Relaxed crystal structures

Cs2NaErCl6 (Fm-3m), relaxed in r2SCAN+rVV10:
{"group": "Fm-3m", "cell": {"a": 10.585}, "sites": [["Cs", "8c", 0.25, 0.25, 0.25], ["Na", "4a", 0, 0, 0], ["Er", "4b", 0.5, 0.5, 0.5], ["Cl", "24e", 0.2553, 0, 0]]}

NaTl2YCl6 (Fm-3m), relaxed in r2SCAN+rVV10:
{"group": "Fm-3m", "cell": {"a": 10.443}, "sites": [["Tl", "8c", 0.25, 0.25, 0.25], ["Na", "4a", 0, 0, 0], ["Y", "4b", 0.5, 0.5, 0.5], ["Cl", "24e", 0.2513, 0, 0]]}

NaAg2YCl6 (R-3), relaxed in r2SCAN+rVV10:
{"group": "R-3", "cell": {"a": 6.776, "c": 18.839}, "sites": [["Y", "3a", 0, 0, 0], ["Na", "3b", 0, 0, 0.5], ["Ag", "6c", 0, 0, 0.3119], ["Cl", "18f", 0.3093, -0.0211, 0.0801]]}

NaAg2BiCl6 (R-3), relaxed in r2SCAN+rVV10:
{"group": "R-3", "cell": {"a": 6.897, "c": 18.67}, "sites": [["Bi", "3a", 0, 0, 0], ["Na", "3b", 0, 0, 0.5], ["Ag", "6c", 0, 0, 0.3117], ["Cl", "18f", 0.3188, -0.0197, 0.0802]]}

Rb2NaBiCl6 (R-3), relaxed in r2SCAN+rVV10:
{"group": "R-3", "cell": {"a": 7.622, "c": 17.814}, "sites": [["Bi", "3a", 0, 0, 0], ["Na", "3b", 0, 0, 0.5], ["Rb", "6c", 0, 0, 0.2519], ["Cl", "18f", 0.2334, -0.0961, 0.0848]]}

NaBiCu2Cl6 (R-3), relaxed in r2SCAN+rVV10:
{"group": "R-3", "cell": {"a": 6.717, "c": 18.594}, "sites": [["Bi", "3a", 0, 0, 0], ["Na", "3b", 0, 0, 0.5], ["Cu", "6c", 0, 0, 0.253], ["Cl", "18f", 0.3368, 0.0035, 0.083]]}

NaAg2BiCl6 (C2/m), relaxed in r2SCAN+rVV10:
{"group": "C2/m", "cell": {"a": 6.751, "b": 11.529, "c": 6.809, "beta": 108.57}, "sites": [["Bi", "2a", 0, 0, 0], ["Na", "2d", 0, 0.5, 0.5], ["Ag", "4h", 0, 0.1703, 0.5], ["Cl", "4i", 0.7541, 0, 0.247], ["Cl", "8j", 0.2434, 0.1643, 0.2542]]}

NaAg2SbCl6 (R-3), relaxed in r2SCAN+rVV10:
{"group": "R-3", "cell": {"a": 6.848, "c": 18.563}, "sites": [["Sb", "3a", 0, 0, 0], ["Na", "3b", 0, 0, 0.5], ["Ag", "6c", 0, 0, 0.3092], ["Cl", "18f", 0.3123, -0.0204, 0.0801]]}

NaAgPb2Cl6 (R3), relaxed in r2SCAN+rVV10:
{"group": "R3", "cell": {"a": 7.22, "c": 18.418}, "sites": [["Na", "3a", 0, 0, 0.353], ["Ag", "3a", 0, 0, 0.6451], ["Pb", "3a", 0, 0, 0.1467], ["Pb", "3a", 0, 0, 0.8535], ["Cl", "9b", 0.2863, -0.0215, 0.2516], ["Cl", "9b", 0.7128, 0.0138, 0.7486]]}
